Relaxed structures from a DFT study of the hcp Ru(0001) / 4 atomic planes of bcc Ta(110) / fcc Rh(111) junction

They can include metastable forms and reference structures, such as a clean host or a free molecule. Learned potentials proposed many of the starting structures, and made any amorphous part.

The stack (Rh55Ru55Ta36), relaxed in r2SCAN under constraints:
146
Lattice="4.6693 0 0 -2.3347 14.8271 0 0 0 42" pbc="T T F"
Ru 3.113 0 6.5
Ru 0.778 1.348 6.5
Ru 3.113 2.696 6.5
Ru 0.778 4.044 6.5
Ru 3.113 5.392 6.5
Ru 0.778 6.74 6.5
Ru 3.113 8.088 6.5
Ru 0.778 9.435 6.5
Ru -1.556 10.783 6.5
Ru 0.778 12.131 6.5
Ru -1.556 13.479 6.5
Ru 0 0 8.635
Ru 2.335 1.348 8.635
Ru 0 2.696 8.635
Ru 2.335 4.044 8.635
Ru 0 5.392 8.635
Ru 2.335 6.74 8.635
Ru 0 8.088 8.635
Ru 2.335 9.435 8.635
Ru 0 10.783 8.635
Ru 2.335 12.131 8.635
Ru 0 13.479 8.635
Ru 3.133 0 10.768
Ru 0.795 1.346 10.77
Ru 3.122 2.697 10.773
Ru 0.779 4.049 10.774
Ru 3.107 5.397 10.775
Ru 0.768 6.741 10.774
Ru 3.104 8.085 10.774
Ru 0.774 9.431 10.775
Ru -1.553 10.78 10.774
Ru 0.79 12.132 10.772
Ru -1.538 13.481 10.769
Ru 2.368 1.339 12.882
Ru 0.021 2.69 12.883
Ru 2.338 4.045 12.898
Ru -0.013 5.395 12.913
Ru 2.314 6.74 12.919
Ru -0.018 8.085 12.918
Ru 2.328 9.431 12.907
Ru 0.011 10.784 12.89
Ru 2.362 12.139 12.88
Ru 0.037 13.486 12.884
Ru -2.296 14.825 12.887
Ru 0.829 1.33 15.032
Ru 3.132 2.668 15
Ru 0.765 4.015 15.018
Ru 0.749 9.459 15.044
Ru -1.556 10.812 15.005
Ru 0.811 12.155 15.008
Ru -1.496 13.491 15.048
Ru 3.074 5.372 15.061
Ru 0.726 6.735 15.085
Ru 3.065 8.098 15.079
Ru 0.845 14.823 15.062
Ta 1.97 0.059 17.336
Ta 4.312 1.714 17.32
Ta 1.99 3.362 17.31
Ta -0.342 5.005 17.32
Ta 1.988 6.649 17.331
Ta -0.345 8.293 17.328
Ta 1.993 9.936 17.314
Ta -0.351 11.581 17.312
Ta 1.972 13.232 17.328
Ta 4.324 0.058 19.679
Ta 1.987 1.711 19.676
Ta -0.358 3.354 19.674
Ta 1.967 4.994 19.677
Ta -0.375 6.644 19.681
Ta 1.96 8.299 19.68
Ta -0.367 9.947 19.676
Ta 1.979 11.586 19.676
Ta -0.347 13.231 19.679
Ta 1.951 0.057 21.967
Ta 4.289 1.708 21.977
Ta 1.963 3.348 21.989
Ta -0.363 4.988 21.99
Ta 1.981 6.639 21.985
Ta -0.352 8.303 21.984
Ta 1.975 9.953 21.989
Ta -0.368 11.591 21.989
Ta 1.957 13.232 21.977
Ta 4.163 0.056 24.305
Ta 1.856 1.679 24.321
Ta 2.031 4.99 24.339
Ta -0.241 6.647 24.296
Ta 2.092 8.294 24.297
Ta -0.306 9.95 24.341
Ta -0.48 13.26 24.322
Ta -0.402 3.328 24.353
Ta 1.931 11.611 24.353
Rh 0.948 0.055 26.466
Rh 3.268 1.428 26.495
Rh 3.04 6.796 26.467
Rh 0.706 8.14 26.469
Rh 0.934 13.508 26.495
Rh 0.885 2.781 26.573
Rh 3.139 4.131 26.621
Rh 0.734 5.472 26.553
Rh 3.069 9.464 26.556
Rh 0.806 10.804 26.62
Rh -1.448 12.154 26.571
Rh 3.95 0.055 28.768
Rh 1.614 1.393 28.783
Rh 3.939 2.737 28.805
Rh 1.578 4.09 28.816
Rh -0.783 5.443 28.805
Rh 1.536 6.794 28.779
Rh -0.799 8.142 28.78
Rh 1.552 9.493 28.806
Rh -0.757 10.847 28.816
Rh 1.604 12.2 28.804
Rh -0.721 13.544 28.782
Rh 2.374 0.056 30.976
Rh 0.037 1.403 30.981
Rh 2.365 2.753 30.99
Rh 0.021 4.106 30.994
Rh 2.347 5.456 30.99
Rh 0.009 6.799 30.982
Rh 2.344 8.14 30.982
Rh 0.013 9.484 30.99
Rh 2.356 10.835 30.994
Rh 0.031 12.188 30.989
Rh 2.372 13.537 30.981
Rh 0.805 0.057 33.142
Rh 3.139 1.405 33.142
Rh 0.805 2.753 33.142
Rh 3.139 4.101 33.142
Rh 0.805 5.449 33.142
Rh 3.139 6.797 33.142
Rh 0.805 8.145 33.142
Rh 3.139 9.493 33.142
Rh 0.805 10.841 33.142
Rh -1.53 12.189 33.142
Rh 0.805 13.537 33.142
Rh 3.917 0.057 35.333
Rh 1.583 1.405 35.333
Rh 3.917 2.753 35.333
Rh 1.583 4.101 35.333
Rh -0.752 5.449 35.333
Rh 1.583 6.797 35.333
Rh -0.752 8.145 35.333
Rh 1.583 9.493 35.333
Rh -0.752 10.841 35.333
Rh 1.583 12.189 35.333
Rh -0.752 13.537 35.333

The stack (Rh55Ru55Ta36), relaxed in r2SCAN under constraints:
146
Lattice="4.6693 0 0 -2.3347 14.8271 0 0 0 42" pbc="T T F"
Ru 3.113 0 6.5
Ru 0.778 1.348 6.5
Ru 3.113 2.696 6.5
Ru 0.778 4.044 6.5
Ru 3.113 5.392 6.5
Ru 0.778 6.74 6.5
Ru 3.113 8.088 6.5
Ru 0.778 9.435 6.5
Ru -1.556 10.783 6.5
Ru 0.778 12.131 6.5
Ru -1.556 13.479 6.5
Ru 0 0 8.635
Ru 2.335 1.348 8.635
Ru 0 2.696 8.635
Ru 2.335 4.044 8.635
Ru 0 5.392 8.635
Ru 2.335 6.74 8.635
Ru 0 8.088 8.635
Ru 2.335 9.435 8.635
Ru 0 10.783 8.635
Ru 2.335 12.131 8.635
Ru 0 13.479 8.635
Ru 3.129 0.002 10.77
Ru 0.797 1.348 10.768
Ru 3.129 2.694 10.77
Ru 0.788 4.045 10.773
Ru 3.114 5.396 10.774
Ru 0.773 6.745 10.775
Ru 3.103 8.09 10.775
Ru 0.768 9.434 10.775
Ru -1.562 10.779 10.775
Ru 0.779 12.128 10.774
Ru -1.547 13.479 10.772
Ru 0.034 0.007 12.882
Ru 2.372 1.347 12.886
Ru 0.034 2.688 12.882
Ru 2.357 4.037 12.881
Ru 0.006 5.391 12.894
Ru 2.324 6.743 12.911
Ru -0.02 8.089 12.919
Ru 2.315 9.433 12.919
Ru -0.01 10.779 12.91
Ru 2.341 12.131 12.893
Ru 0.023 13.486 12.88
Ru 3.166 0.014 15.038
Ru 3.165 2.68 15.038
Ru 0.801 4.018 15.001
Ru 3.103 5.363 15.011
Ru -1.591 10.804 15.05
Ru 0.77 12.159 15.009
Ru -1.533 13.504 15.002
Ru 0.842 1.347 15.061
Ru 0.742 6.718 15.052
Ru 3.061 8.081 15.08
Ru 0.728 9.443 15.08
Ta 4.297 1.35 17.335
Ta 1.968 3.005 17.323
Ta -0.35 4.654 17.31
Ta 1.995 6.298 17.316
Ta -0.341 7.942 17.328
Ta 1.995 9.587 17.327
Ta -0.337 11.232 17.315
Ta 1.988 12.875 17.311
Ta -0.364 14.523 17.323
Ta 1.981 1.347 19.68
Ta -0.355 3 19.676
Ta 1.975 4.647 19.673
Ta -0.365 6.29 19.676
Ta 1.968 7.936 19.679
Ta -0.366 9.589 19.678
Ta 1.972 11.243 19.675
Ta -0.357 12.887 19.678
Ta 1.982 14.527 19.682
Ta 4.349 1.35 21.979
Ta 2.017 2.999 21.971
Ta -0.339 4.646 21.982
Ta 1.966 6.285 21.992
Ta -0.395 7.927 21.987
Ta 1.925 9.583 21.977
Ta -0.4 11.245 21.979
Ta 1.963 12.894 21.99
Ta -0.342 14.534 21.992
Ta 2.101 1.374 24.323
Ta -0.216 2.994 24.311
Ta 2.08 4.621 24.333
Ta 1.892 7.941 24.331
Ta -0.499 9.591 24.288
Ta 1.848 11.232 24.298
Ta -0.41 12.889 24.349
Ta -0.342 6.277 24.361
Ta 2.028 14.553 24.356
Rh 0.912 9.688 26.445
Rh 0.667 1.576 26.482
Rh 2.991 2.953 26.461
Rh 0.678 4.327 26.502
Rh 3.225 8.36 26.523
Rh -1.425 11.033 26.46
Rh 3.046 0.219 26.559
Rh 3.071 5.675 26.59
Rh 0.824 7.028 26.618
Rh 0.874 12.353 26.563
Rh -1.54 13.699 26.625
Rh 0.006 0.264 28.813
Rh 2.329 1.605 28.786
Rh -0.007 2.945 28.772
Rh 2.33 4.284 28.794
Rh 0.015 5.63 28.818
Rh 2.383 6.988 28.826
Rh 0.072 8.34 28.806
Rh 2.421 9.687 28.775
Rh 0.083 11.033 28.783
Rh 2.4 12.38 28.815
Rh 0.038 13.735 28.827
Rh 3.149 0.259 30.996
Rh 0.816 1.605 30.987
Rh 3.151 2.948 30.984
Rh 0.815 4.291 30.989
Rh 3.149 5.637 30.999
Rh 0.817 6.989 30.999
Rh 3.158 8.341 30.987
Rh 0.828 9.688 30.979
Rh -1.508 11.034 30.98
Rh 0.821 12.383 30.992
Rh -1.519 13.736 31.001
Rh 1.591 0.254 33.147
Rh 3.925 1.602 33.147
Rh 1.591 2.95 33.147
Rh 3.925 4.298 33.147
Rh 1.591 5.646 33.147
Rh -0.744 6.994 33.147
Rh 1.591 8.342 33.147
Rh -0.744 9.689 33.147
Rh 1.591 11.037 33.147
Rh -0.744 12.385 33.147
Rh 1.591 13.733 33.147
Rh 0.034 0.254 35.338
Rh 2.369 1.602 35.338
Rh 0.034 2.95 35.338
Rh 2.369 4.298 35.338
Rh 0.034 5.646 35.338
Rh 2.369 6.994 35.338
Rh 0.034 8.342 35.338
Rh 2.369 9.689 35.338
Rh 0.034 11.037 35.338
Rh 2.369 12.385 35.338
Rh 0.034 13.733 35.338

The stack (Rh53Ru55Ta36), relaxed in r2SCAN under constraints:
144
Lattice="4.6693 0 0 -2.3347 14.8271 0 0 0 42" pbc="T T F"
Ru 3.113 0 6.5
Ru 0.778 1.348 6.5
Ru 3.113 2.696 6.5
Ru 0.778 4.044 6.5
Ru 3.113 5.392 6.5
Ru 0.778 6.74 6.5
Ru 3.113 8.088 6.5
Ru 0.778 9.435 6.5
Ru -1.556 10.783 6.5
Ru 0.778 12.131 6.5
Ru -1.556 13.479 6.5
Ru 0 0 8.635
Ru 2.335 1.348 8.635
Ru 0 2.696 8.635
Ru 2.335 4.044 8.635
Ru 0 5.392 8.635
Ru 2.335 6.74 8.635
Ru 0 8.088 8.635
Ru 2.335 9.435 8.635
Ru 0 10.783 8.635
Ru 2.335 12.131 8.635
Ru 0 13.479 8.635
Ru 3.121 -0.001 10.773
Ru 0.794 1.35 10.771
Ru 3.133 2.696 10.769
Ru 0.797 4.042 10.77
Ru 3.125 5.391 10.772
Ru 0.782 6.743 10.774
Ru 3.109 8.093 10.775
Ru 0.769 9.439 10.774
Ru -1.567 10.783 10.774
Ru 0.771 12.127 10.775
Ru -1.557 13.475 10.774
Ru 0.021 0.005 12.884
Ru 2.368 1.355 12.883
Ru 0.038 2.697 12.888
Ru 2.37 4.037 12.886
Ru 0.027 5.383 12.882
Ru 2.346 6.737 12.89
Ru -0.007 8.09 12.906
Ru 2.316 9.438 12.916
Ru -0.021 10.782 12.918
Ru 2.322 12.128 12.912
Ru 0.003 13.478 12.897
Ru 3.132 0.025 15.002
Ru 0.828 1.364 15.031
Ru 0.837 4.031 15.048
Ru 3.146 5.368 15.01
Ru 0.779 6.711 15.004
Ru 3.083 8.063 15.041
Ru -1.569 13.505 15.019
Ru 3.178 2.698 15.061
Ru 0.73 9.424 15.075
Ru -1.609 10.787 15.082
Ru 0.74 12.149 15.059
Ta 4.307 0.974 17.326
Ta 1.964 2.624 17.34
Ta -0.369 4.276 17.332
Ta 1.975 5.927 17.315
Ta -0.352 7.572 17.315
Ta 1.982 9.218 17.327
Ta -0.353 10.865 17.33
Ta 1.986 12.511 17.322
Ta -0.351 14.155 17.316
Ta 1.984 0.978 19.68
Ta -0.349 2.626 19.682
Ta 1.981 4.274 19.677
Ta -0.364 5.918 19.669
Ta 1.959 7.565 19.664
Ta -0.381 9.217 19.668
Ta 1.956 10.869 19.672
Ta -0.371 12.516 19.672
Ta 1.974 14.16 19.674
Ta 4.336 0.977 21.989
Ta 2 2.631 21.994
Ta -0.352 4.275 21.994
Ta 1.957 5.916 21.988
Ta -0.399 7.565 21.978
Ta 1.928 9.217 21.981
Ta -0.396 10.866 21.993
Ta 1.961 12.508 21.997
Ta -0.349 14.151 21.993
Ta 2.057 0.978 24.297
Ta -0.299 2.625 24.322
Ta 1.98 4.28 24.347
Ta -0.414 5.932 24.322
Ta 1.888 7.573 24.29
Ta -0.447 9.209 24.292
Ta 1.922 10.851 24.327
Ta -0.351 12.504 24.349
Ta 2.038 14.159 24.319
Rh 4.451 0.977 26.311
Rh 2.083 2.597 26.31
Rh -0.346 4.283 26.308
Rh 1.891 5.972 26.313
Rh -0.482 7.593 26.314
Rh 1.855 9.183 26.315
Rh -0.434 10.812 26.313
Rh 2.001 12.506 26.309
Rh -0.243 14.189 26.311
Rh 3.086 0.963 28.527
Rh 0.76 2.308 28.539
Rh 3.193 6.339 28.549
Rh 0.879 7.695 28.535
Rh 3.213 9.058 28.537
Rh -1.575 14.443 28.537
Rh 3.12 3.647 28.561
Rh 0.823 4.992 28.566
Rh 0.856 10.413 28.552
Rh -1.514 11.759 28.567
Rh 0.783 13.104 28.559
Rh 1.566 0.967 30.733
Rh 3.903 2.317 30.74
Rh 1.574 3.666 30.747
Rh -0.754 5.016 30.747
Rh 1.586 6.363 30.742
Rh -0.749 7.707 30.739
Rh 1.586 9.051 30.739
Rh -0.75 10.396 30.743
Rh 1.58 11.743 30.747
Rh -0.761 13.093 30.745
Rh 1.568 14.444 30.738
Rh 0.019 0.967 32.897
Rh 2.354 2.315 32.897
Rh 0.019 3.663 32.897
Rh 2.354 5.011 32.897
Rh 0.019 6.359 32.897
Rh 2.354 7.707 32.897
Rh 0.019 9.055 32.897
Rh 2.354 10.403 32.897
Rh 0.019 11.751 32.897
Rh 2.354 13.099 32.897
Rh 0.019 14.447 32.897
Rh 3.132 0.967 35.088
Rh 0.797 2.315 35.088
Rh 3.132 3.663 35.088
Rh 0.797 5.011 35.088
Rh 3.132 6.359 35.088
Rh 0.797 7.707 35.088
Rh 3.132 9.055 35.088
Rh 0.797 10.403 35.088
Rh -1.537 11.751 35.088
Rh 0.797 13.099 35.088
Rh -1.537 14.447 35.088

The stack (Rh55Ru54Ta36), relaxed in r2SCAN under constraints:
145
Lattice="4.6693 0 0 -2.3347 14.8271 0 0 0 42" pbc="T T F"
Ru 3.113 0 6.5
Ru 0.778 1.348 6.5
Ru 3.113 2.696 6.5
Ru 0.778 4.044 6.5
Ru 3.113 5.392 6.5
Ru 0.778 6.74 6.5
Ru 3.113 8.088 6.5
Ru 0.778 9.435 6.5
Ru -1.556 10.783 6.5
Ru 0.778 12.131 6.5
Ru -1.556 13.479 6.5
Ru 0 0 8.635
Ru 2.335 1.348 8.635
Ru 0 2.696 8.635
Ru 2.335 4.044 8.635
Ru 0 5.392 8.635
Ru 2.335 6.74 8.635
Ru 0 8.088 8.635
Ru 2.335 9.435 8.635
Ru 0 10.783 8.635
Ru 2.335 12.131 8.635
Ru 0 13.479 8.635
Ru 3.109 0.019 10.749
Ru 0.774 9.415 10.749
Ru -1.566 10.768 10.724
Ru 0.757 12.131 10.708
Ru -1.566 13.493 10.724
Ru 0.782 1.361 10.78
Ru 3.121 2.702 10.797
Ru 0.788 4.047 10.807
Ru 3.122 5.386 10.807
Ru 0.786 6.732 10.797
Ru 3.117 8.073 10.779
Ru 2.261 12.13 12.745
Ru 0.015 10.819 12.788
Ru 0.014 13.441 12.788
Ru 2.335 1.318 12.927
Ru 0.001 8.115 12.928
Ru 2.31 9.44 12.881
Ru 2.31 14.819 12.88
Ru 0.002 2.678 12.975
Ru 2.347 4.03 12.994
Ru 0.013 5.403 12.993
Ru 2.337 6.754 12.974
Ru -1.539 10.949 14.843
Ru -1.546 13.313 14.846
Ru 0.809 9.768 15.041
Ru 0.805 14.495 15.041
Ru 0.791 1.204 15.07
Ru 3.135 2.541 15.146
Ru 0.798 4.001 15.144
Ru 3.133 5.435 15.144
Ru 0.801 6.895 15.148
Ru 3.128 8.232 15.071
Ta 0.711 12.133 16.857
Ta -1.615 10.305 17.208
Ta -1.615 13.961 17.208
Ta 3.051 0.766 17.275
Ta 0.719 2.365 17.329
Ta 3.052 3.938 17.342
Ta 0.718 5.5 17.342
Ta 3.055 7.073 17.33
Ta 0.718 8.672 17.276
Ta 0.677 10.527 19.431
Ta -1.668 12.131 19.398
Ta 0.679 13.737 19.428
Ta 0.678 0.604 19.573
Ta 3.01 2.257 19.648
Ta 3.009 8.838 19.576
Ta 0.666 3.895 19.683
Ta 2.999 5.545 19.685
Ta 0.671 7.186 19.651
Ta 2.977 10.526 21.817
Ta 0.625 12.134 21.785
Ta -1.704 13.743 21.803
Ta 2.992 0.542 21.877
Ta 0.681 2.199 21.948
Ta 3.025 7.245 21.949
Ta 0.67 8.905 21.887
Ta 3.03 3.871 21.973
Ta 0.701 5.562 21.972
Ta 0.593 0.519 24.236
Ta 0.783 3.874 24.246
Ta 3.141 5.561 24.227
Ta 0.759 7.247 24.249
Ta 0.571 10.553 24.212
Ta -1.806 12.149 24.175
Ta 0.533 13.732 24.191
Ta 3.029 2.183 24.272
Ta 2.995 8.917 24.257
Rh 1.971 0.144 26.429
Rh -0.555 4.165 26.419
Rh 1.772 5.502 26.386
Rh -0.545 6.829 26.447
Rh 1.981 10.861 26.404
Rh -0.334 12.23 26.361
Rh 2 13.604 26.369
Rh 4.241 1.488 26.517
Rh 1.827 2.842 26.513
Rh 1.849 8.162 26.523
Rh -0.406 9.512 26.49
Rh 0.339 0.095 28.696
Rh 2.654 1.445 28.719
Rh 0.291 2.798 28.723
Rh 2.604 4.153 28.705
Rh 0.263 5.502 28.691
Rh 2.61 6.853 28.712
Rh 0.299 8.208 28.723
Rh 2.662 9.561 28.71
Rh 0.342 10.906 28.686
Rh 2.679 12.245 28.665
Rh 0.344 13.584 28.669
Rh 3.432 0.109 30.889
Rh 1.089 1.461 30.899
Rh 3.414 2.814 30.901
Rh 1.074 4.161 30.895
Rh 3.408 5.503 30.892
Rh 1.075 6.846 30.896
Rh -1.252 8.195 30.9
Rh 1.092 9.548 30.895
Rh -1.235 10.898 30.885
Rh 1.103 12.244 30.878
Rh -1.232 13.589 30.88
Rh 1.868 0.113 33.049
Rh 4.202 1.461 33.049
Rh 1.868 2.809 33.049
Rh -0.467 4.157 33.049
Rh 1.868 5.505 33.049
Rh -0.467 6.852 33.049
Rh 1.868 8.2 33.049
Rh -0.467 9.548 33.049
Rh 1.868 10.896 33.049
Rh -0.467 12.244 33.049
Rh 1.868 13.592 33.049
Rh 0.311 0.113 35.239
Rh 2.646 1.461 35.239
Rh 0.311 2.809 35.239
Rh 2.646 4.157 35.239
Rh 0.311 5.505 35.239
Rh 2.646 6.852 35.239
Rh 0.311 8.2 35.239
Rh 2.646 9.548 35.239
Rh 0.311 10.896 35.239
Rh 2.646 12.244 35.239
Rh 0.311 13.592 35.239

One of the parted halves (Ru55), relaxed in r2SCAN with the first 22 atoms held:
55
Lattice="4.6693 0 0 -2.3347 14.8271 0 0 0 42" pbc="T T F"
Ru 3.113 0 6.5
Ru 0.778 1.348 6.5
Ru 3.113 2.696 6.5
Ru 0.778 4.044 6.5
Ru 3.113 5.392 6.5
Ru 0.778 6.74 6.5
Ru 3.113 8.088 6.5
Ru 0.778 9.435 6.5
Ru -1.556 10.783 6.5
Ru 0.778 12.131 6.5
Ru -1.556 13.479 6.5
Ru 0 0 8.635
Ru 2.335 1.348 8.635
Ru 0 2.696 8.635
Ru 2.335 4.044 8.635
Ru 0 5.392 8.635
Ru 2.335 6.74 8.635
Ru 0 8.088 8.635
Ru 2.335 9.435 8.635
Ru 0 10.783 8.635
Ru 2.335 12.131 8.635
Ru 0 13.479 8.635
Ru 0.781 1.346 10.772
Ru 3.116 2.694 10.771
Ru 0.782 4.042 10.772
Ru 3.116 5.389 10.772
Ru 0.781 6.738 10.772
Ru 3.116 8.085 10.772
Ru 0.781 9.433 10.772
Ru -1.553 10.781 10.772
Ru 0.782 12.129 10.772
Ru -1.553 13.477 10.772
Ru 0.781 14.825 10.772
Ru 0 -0.001 12.925
Ru 2.335 1.348 12.925
Ru 0.001 2.695 12.925
Ru 2.335 4.044 12.925
Ru 0 5.391 12.926
Ru 2.335 6.74 12.924
Ru 0 8.087 12.926
Ru 2.335 9.435 12.925
Ru 0 10.783 12.926
Ru 2.335 12.131 12.924
Ru 0 13.479 12.925
Ru 3.113 0.001 14.98
Ru 0.778 1.347 14.98
Ru 3.115 2.697 14.98
Ru 0.778 4.042 14.98
Ru 3.114 5.393 14.981
Ru 0.777 6.738 14.979
Ru 3.115 8.087 14.981
Ru 0.777 9.436 14.98
Ru -1.555 10.783 14.981
Ru 0.778 12.132 14.98
Ru -1.555 13.478 14.98

One of the parted halves (Rh55Ta36), relaxed in r2SCAN with the first 22 atoms held:
91
Lattice="4.6693 0 0 -2.3347 14.8271 0 0 0 42" pbc="T T F"
Rh 0.805 0.057 33.142
Rh 3.139 1.405 33.142
Rh 0.805 2.753 33.142
Rh 3.139 4.101 33.142
Rh 0.805 5.449 33.142
Rh 3.139 6.797 33.142
Rh 0.805 8.145 33.142
Rh 3.139 9.493 33.142
Rh 0.805 10.841 33.142
Rh -1.53 12.189 33.142
Rh 0.805 13.537 33.142
Rh 3.917 0.057 35.333
Rh 1.583 1.405 35.333
Rh 3.917 2.753 35.333
Rh 1.583 4.101 35.333
Rh -0.752 5.449 35.333
Rh 1.583 6.797 35.333
Rh -0.752 8.145 35.333
Rh 1.583 9.493 35.333
Rh -0.752 10.841 35.333
Rh 1.583 12.189 35.333
Rh -0.752 13.537 35.333
Ta 1.992 0.087 17.407
Ta 4.323 1.736 17.406
Ta 1.98 3.381 17.408
Ta -0.361 5.027 17.409
Ta 1.966 6.677 17.41
Ta -0.366 8.324 17.409
Ta 1.973 9.97 17.409
Ta -0.352 11.621 17.408
Ta 1.988 13.268 17.406
Ta 4.323 0.087 19.652
Ta 1.987 1.737 19.653
Ta -0.352 3.382 19.655
Ta 1.977 5.026 19.654
Ta -0.361 6.674 19.654
Ta 1.973 8.327 19.655
Ta -0.357 9.974 19.653
Ta 1.982 11.617 19.652
Ta -0.348 13.263 19.653
Ta 1.947 0.087 21.97
Ta 4.293 1.736 21.981
Ta 1.976 3.377 21.99
Ta -0.342 5.018 21.985
Ta 2.006 6.67 21.977
Ta -0.331 8.333 21.977
Ta 1.989 9.982 21.986
Ta -0.364 11.62 21.989
Ta 1.953 13.262 21.977
Ta 4.169 0.083 24.304
Ta 1.869 1.711 24.324
Ta 2.052 5.028 24.329
Ta -0.226 6.679 24.289
Ta 2.101 8.321 24.294
Ta -0.303 9.975 24.34
Ta 1.931 11.638 24.349
Ta -0.478 13.286 24.318
Ta -0.381 3.365 24.352
Rh 0.946 0.057 26.469
Rh 3.264 1.428 26.503
Rh 0.732 5.466 26.537
Rh 3.043 6.795 26.461
Rh 0.711 8.139 26.471
Rh 0.936 13.511 26.491
Rh 0.877 2.778 26.584
Rh 3.131 4.131 26.616
Rh 3.077 9.463 26.56
Rh 0.814 10.806 26.619
Rh -1.443 12.156 26.565
Rh 3.95 0.054 28.77
Rh 1.614 1.392 28.786
Rh 3.937 2.737 28.806
Rh 1.576 4.09 28.813
Rh -0.783 5.444 28.799
Rh 1.537 6.794 28.775
Rh -0.795 8.142 28.779
Rh 1.556 9.494 28.805
Rh -0.753 10.848 28.814
Rh 1.607 12.201 28.801
Rh -0.719 13.543 28.78
Rh 2.375 0.056 30.977
Rh 0.038 1.403 30.982
Rh 2.365 2.754 30.991
Rh 0.021 4.107 30.994
Rh 2.348 5.456 30.988
Rh 0.011 6.799 30.98
Rh 2.346 8.14 30.981
Rh 0.015 9.484 30.989
Rh 2.358 10.835 30.993
Rh 0.033 12.187 30.989
Rh 2.374 13.537 30.98

One of the parted halves (Ru55Ta36), relaxed in r2SCAN with the first 22 atoms held:
91
Lattice="4.6693 0 0 -2.3347 14.8271 0 0 0 42" pbc="T T F"
Ru 3.113 0 6.5
Ru 0.778 1.348 6.5
Ru 3.113 2.696 6.5
Ru 0.778 4.044 6.5
Ru 3.113 5.392 6.5
Ru 0.778 6.74 6.5
Ru 3.113 8.088 6.5
Ru 0.778 9.435 6.5
Ru -1.556 10.783 6.5
Ru 0.778 12.131 6.5
Ru -1.556 13.479 6.5
Ru 0 0 8.635
Ru 2.335 1.348 8.635
Ru 0 2.696 8.635
Ru 2.335 4.044 8.635
Ru 0 5.392 8.635
Ru 2.335 6.74 8.635
Ru 0 8.088 8.635
Ru 2.335 9.435 8.635
Ru 0 10.783 8.635
Ru 2.335 12.131 8.635
Ru 0 13.479 8.635
Ru 3.132 0 10.767
Ru 0.794 1.346 10.77
Ru 3.122 2.697 10.772
Ru 0.779 4.048 10.774
Ru 3.107 5.397 10.775
Ru 0.768 6.742 10.774
Ru 3.103 8.085 10.775
Ru 0.773 9.43 10.775
Ru -1.555 10.78 10.773
Ru 0.788 12.131 10.772
Ru -1.54 13.481 10.769
Ru 0.036 -0.001 12.887
Ru 2.367 1.34 12.882
Ru 0.021 2.689 12.882
Ru 2.338 4.044 12.895
Ru -0.012 5.395 12.912
Ru 2.313 6.741 12.92
Ru -0.02 8.085 12.919
Ru 2.325 9.432 12.909
Ru 0.007 10.784 12.891
Ru 2.358 12.138 12.88
Ru 0.033 13.486 12.883
Ru 0.829 1.331 15.035
Ru 3.134 2.669 15
Ru 0.769 4.016 15.013
Ru 0.747 9.458 15.048
Ru -1.56 10.811 15.006
Ru 0.806 12.156 15.003
Ru -1.502 13.491 15.043
Ru 3.077 5.371 15.056
Ru 0.728 6.733 15.083
Ru 3.064 8.097 15.08
Ru 0.841 14.825 15.062
Ta 1.963 0.027 17.338
Ta 4.305 1.68 17.325
Ta 1.985 3.328 17.313
Ta -0.343 4.972 17.32
Ta 1.989 6.615 17.331
Ta -0.346 8.259 17.329
Ta 1.991 9.904 17.317
Ta -0.353 11.55 17.313
Ta 1.967 13.201 17.328
Ta 4.319 0.025 19.681
Ta 1.981 1.674 19.678
Ta -0.363 3.317 19.673
Ta 1.963 4.962 19.673
Ta -0.375 6.612 19.677
Ta 1.96 8.264 19.676
Ta -0.371 9.913 19.672
Ta 1.974 11.557 19.673
Ta -0.353 13.202 19.678
Ta 1.981 0.024 22.001
Ta 4.311 1.672 22.001
Ta 1.966 3.319 22
Ta -0.379 4.966 22.001
Ta 1.95 6.614 22.002
Ta -0.384 8.262 22.001
Ta 1.957 9.909 22
Ta -0.367 11.555 22
Ta 1.977 13.202 22.001
Ta 4.311 0.023 24.245
Ta 1.973 1.672 24.245
Ta -0.369 3.32 24.246
Ta 1.958 4.966 24.246
Ta -0.382 6.614 24.246
Ta 1.954 8.26 24.246
Ta -0.376 9.907 24.246
Ta 1.967 11.555 24.246
Ta -0.361 13.202 24.245

One of the parted halves (Rh55), relaxed in r2SCAN with the first 22 atoms held:
55
Lattice="4.6693 0 0 -2.3347 14.8271 0 0 0 42" pbc="T T F"
Rh 0.805 0.057 33.142
Rh 3.139 1.405 33.142
Rh 0.805 2.753 33.142
Rh 3.139 4.101 33.142
Rh 0.805 5.449 33.142
Rh 3.139 6.797 33.142
Rh 0.805 8.145 33.142
Rh 3.139 9.493 33.142
Rh 0.805 10.841 33.142
Rh -1.53 12.189 33.142
Rh 0.805 13.537 33.142
Rh 3.917 0.057 35.333
Rh 1.583 1.405 35.333
Rh 3.917 2.753 35.333
Rh 1.583 4.101 35.333
Rh -0.752 5.449 35.333
Rh 1.583 6.797 35.333
Rh -0.752 8.145 35.333
Rh 1.583 9.493 35.333
Rh -0.752 10.841 35.333
Rh 1.583 12.189 35.333
Rh -0.752 13.537 35.333
Rh 0.808 0.052 26.632
Rh 3.142 1.4 26.633
Rh 0.808 2.747 26.632
Rh 3.142 4.095 26.632
Rh 0.807 5.443 26.632
Rh 3.143 6.791 26.632
Rh 0.808 8.139 26.632
Rh 3.143 9.487 26.632
Rh 0.808 10.835 26.632
Rh -1.527 12.183 26.632
Rh 0.808 13.531 26.632
Rh 3.92 0.053 28.779
Rh 1.585 1.401 28.779
Rh 3.919 2.749 28.779
Rh 1.585 4.097 28.779
Rh -0.75 5.445 28.779
Rh 1.585 6.793 28.779
Rh -0.75 8.141 28.779
Rh 1.585 9.489 28.779
Rh -0.749 10.837 28.779
Rh 1.585 12.185 28.779
Rh -0.75 13.532 28.779
Rh 2.362 0.056 30.964
Rh 0.027 1.404 30.964
Rh 2.361 2.752 30.964
Rh 0.027 4.1 30.964
Rh 2.361 5.448 30.964
Rh 0.027 6.795 30.964
Rh 2.362 8.143 30.964
Rh 0.027 9.491 30.964
Rh 2.362 10.839 30.964
Rh 0.027 12.187 30.964
Rh 2.362 13.535 30.964
